Relaxed structures: Im-3m Na(100) on P4/mmm BaNb7O9(001)

1 cell of Na(100) on 1 of BaNb7O9(001), with [010] along [100]; the film is strained by +0.2% and +0.2% in the plane and +0.2% along its normal. The learned potential PET-MAD placed the film on the substrate, for up to three pairs of terminations. DFT then relaxed up to 6 Å on each side of the interface, with the rest of the substrate held and the rest of the film rigid, and the same atoms of each slab alone.

The interface (BaNa6Nb7O9), relaxed in r2SCAN+rVV10:
23
Lattice="4.1912 0 0 0 4.1912 0 0 0 35.84" pbc="T T F"
O 2.09 2.096 6.805
Ba 0.002 0.002 6.911
O 2.094 0 8.741
O 0 2.099 8.741
Nb 2.096 2.097 8.852
Nb 4.191 2.093 10.847
Nb 2.098 4.189 10.848
O 0 4.19 10.933
Nb 2.094 2.095 12.966
O 4.19 2.094 12.976
O 2.096 4.191 12.977
O 4.189 4.19 15.035
Nb 2.091 0.001 15.107
Nb 4.187 2.096 15.107
Nb 2.094 2.094 17.064
O 0.001 2.092 17.192
O 2.096 4.188 17.192
Na 0 4.19 18.474
Na 2.1 2.096 20.9
Na 0.009 0 23.232
Na 2.107 2.098 25.549
Na 0.003 4.183 27.63
Na 2.099 2.091 29.739

The slab of P4/mmm BaNb7O9(001) alone (BaNb7O9), relaxed in r2SCAN+rVV10:
17
Lattice="4.1912 0 0 0 4.1912 0 0 0 24" pbc="T T F"
O 2.09 2.096 6.805
Ba 0.002 0.002 6.911
O 2.094 0 8.741
O 0 2.099 8.741
Nb 2.096 2.097 8.852
Nb 4.191 2.093 10.847
Nb 2.098 4.189 10.847
O 0 4.19 10.932
O 0.001 2.095 12.97
Nb 2.097 2.094 12.967
O 2.094 4.189 12.97
O 0.001 4.189 15.01
Nb 2.097 0.001 15.137
Nb 0 2.094 15.137
Nb 2.097 2.094 17.058
O 0.001 2.094 17.162
O 2.096 4.19 17.162

The strained slab of Im-3m Na(100) alone (Na6), relaxed in r2SCAN+rVV10:
6
Lattice="4.1912 0 0 0 4.1912 0 0 0 24" pbc="T T F"
Na 0.025 4.19 6.557
Na 2.12 2.094 8.694
Na 0.025 4.189 10.859
Na 2.123 2.096 13.052
Na 0.019 4.181 15.132
Na 2.115 2.09 17.242

The interface (BaNa6Nb7O9), relaxed in r2SCAN+rVV10:
23
Lattice="4.1912 0 0 0 4.1912 0 0 0 38.4" pbc="T T F"
O 2.085 0.005 7.667
O 4.185 2.095 7.669
Nb 2.094 2.106 7.798
Nb 4.185 2.099 9.698
Nb 2.093 4.183 9.698
O 4.188 0.003 9.864
O 2.086 0.005 11.887
Nb 2.093 2.099 11.921
O 4.187 2.096 11.887
O 4.186 0.003 13.954
Nb 4.19 2.097 14.002
Nb 2.092 4.187 14.002
Nb 2.091 2.099 16.009
O 2.091 0.004 16.102
O 4.187 2.099 16.102
Ba 4.187 0.003 17.944
O 2.092 2.102 18.091
Na 2.096 2.102 20.362
Na 0.006 0.01 22.485
Na 2.105 2.11 24.697
Na 0.011 0.017 26.956
Na 2.098 2.102 29.037
Na 0.003 0.01 31.146

The slab of P4/mmm BaNb7O9(001) alone (BaNb7O9), relaxed in r2SCAN+rVV10:
17
Lattice="4.1912 0 0 0 4.1912 0 0 0 24" pbc="T T F"
O 2.085 0.005 6.806
O 4.185 2.095 6.808
Nb 2.094 2.106 6.937
Nb 4.185 2.099 8.837
Nb 2.093 4.183 8.838
O 4.188 0.003 9.003
O 2.086 0.005 11.026
O 4.187 2.096 11.027
Nb 2.093 2.099 11.06
Nb 2.091 0.006 13.143
O 4.188 0.001 13.121
Nb 4.181 2.097 13.143
Nb 2.091 2.097 15.165
O 2.091 0.001 15.25
O 4.187 2.096 15.251
Ba 4.188 4.189 17.1
O 2.093 2.1 17.228
